Relaxed structures from a DFT study of these cases:
- LaGaO3 (Pnma)
- perovskite LaGaO3; stress-free
- ilmenite-type LaGaO3; stress-free
- 4H hexagonal LaGaO3; stress-free

They can include metastable forms, forms that only their symmetry keeps from distorting, and reference structures, such as a clean host or a free molecule. Many lattices were held, and may come from another functional. Learned potentials proposed many of the starting structures, and made any amorphous part.

A crystal, started in the ilmenite structure (LaGaO3), relaxed in PBEsol with the lattice free:
{"group": "R-3", "cell": {"a": 5.463, "c": 15.117}, "sites": [["Ga", "6c", 0, 0, 0.1558], ["La", "6c", 0, 0, 0.3743], ["O", "18f", 0.0139, 0.6092, 0.4244]]}

A crystal, started in the ilmenite structure (LaGaO3), loosely relaxed in r2SCAN+rVV10 with the lattice free:
{"group": "R-3", "cell": {"a": 5.453, "c": 15.195}, "sites": [["Ga", "6c", 0, 0, 0.1562], ["La", "6c", 0, 0, 0.3752], ["O", "18f", 0.0129, 0.6071, 0.425]]}

A crystal, started in the ilmenite structure (LaGaO3), loosely relaxed in LDA with the lattice free:
{"group": "R-3", "cell": {"a": 5.414, "c": 14.957}, "sites": [["Ga", "6c", 0, 0, 0.1556], ["La", "6c", 0, 0, 0.3746], ["O", "18f", 0.0138, 0.6063, 0.4241]]}

A crystal, started in the hexagonal perovskite structure (LaGaO3), loosely relaxed in PBEsol with the lattice free:
{"group": "P31c", "cell": {"a": 5.533, "c": 9.231}, "sites": [["Ga", "2b", "1/3", "2/3", 0.1231], ["Ga", "2b", "1/3", "2/3", 0.3996], ["La", "2a", 0, 0, 0.4706], ["La", "2b", "1/3", "2/3", 0.7468], ["O", "6c", 0.0024, 0.428, 0.5152], ["O", "6c", 0.1049, 0.7569, 0.2665]]}

A crystal, started in the hexagonal perovskite structure (LaGaO3), loosely relaxed in PBEsol with the lattice free:
{"group": "Cc", "cell": {"a": 5.442, "b": 9.572, "c": 9.316, "beta": 90.1}, "sites": [["Ga", "4a", 0.4976, 0.1433, 0.8818], ["Ga", "4a", 0.498, 0.1894, 0.6069], ["La", "4a", 0.4974, 0.4768, 0.0073], ["La", "4a", 0.498, 0.1795, 0.244], ["O", "4a", 0.2433, 0.1887, 0.0215], ["O", "4a", 0.2465, 0.4057, 0.2228], ["O", "4a", 0.2507, 0.3103, 0.5221], ["O", "4a", 0.2517, 0.0925, 0.7222], ["O", "4a", 0.4964, 0.3279, 0.7957], ["O", "4a", 0.4997, 0.0501, 0.4538]]}

A crystal, started in the hexagonal perovskite structure (LaGaO3), relaxed in PBEsol with the lattice free:
{"group": "Cc", "cell": {"a": 5.494, "b": 9.576, "c": 9.221, "beta": 90.63}, "sites": [["Ga", "4a", 0.4815, 0.1839, 0.8935], ["Ga", "4a", 0.4903, 0.15, 0.6195], ["La", "4a", 0.4853, 0.1673, 0.2573], ["La", "4a", 0.4869, 0.4762, 0.4964], ["O", "4a", 0.0378, 0.1736, 0.2267], ["O", "4a", 0.1922, 0.4416, 0.2748], ["O", "4a", 0.2088, 0.1168, 0.7705], ["O", "4a", 0.268, 0.3136, 0.9939], ["O", "4a", 0.2726, 0.2452, 0.4863], ["O", "4a", 0.4252, 0.0329, 0.034]]}

A crystal, started in the hexagonal perovskite structure (LaGaO3), loosely relaxed in r2SCAN+rVV10 with the lattice free:
{"group": "Cc", "cell": {"a": 5.509, "b": 9.572, "c": 9.178, "beta": 90.23}, "sites": [["Ga", "4a", 0.4826, 0.1801, 0.8928], ["Ga", "4a", 0.4883, 0.153, 0.619], ["La", "4a", 0.4855, 0.168, 0.256], ["La", "4a", 0.486, 0.482, 0.5004], ["O", "4a", 0.0394, 0.174, 0.2328], ["O", "4a", 0.1944, 0.442, 0.2696], ["O", "4a", 0.2121, 0.1154, 0.7667], ["O", "4a", 0.2658, 0.3062, 0.9954], ["O", "4a", 0.2689, 0.2525, 0.4916], ["O", "4a", 0.4255, 0.0269, 0.0284]]}

A crystal, started in the hexagonal perovskite structure (LaGaO3), loosely relaxed in LDA with the lattice free:
{"group": "Cc", "cell": {"a": 5.444, "b": 9.479, "c": 9.106, "beta": 90.33}, "sites": [["Ga", "4a", 0.4821, 0.1822, 0.8932], ["Ga", "4a", 0.4891, 0.1508, 0.6193], ["La", "4a", 0.486, 0.1681, 0.2568], ["La", "4a", 0.4863, 0.4788, 0.4991], ["O", "4a", 0.0371, 0.1733, 0.2291], ["O", "4a", 0.1964, 0.4415, 0.2725], ["O", "4a", 0.2107, 0.1143, 0.7686], ["O", "4a", 0.265, 0.3099, 0.9936], ["O", "4a", 0.2694, 0.2474, 0.489], ["O", "4a", 0.4266, 0.0308, 0.0317]]}
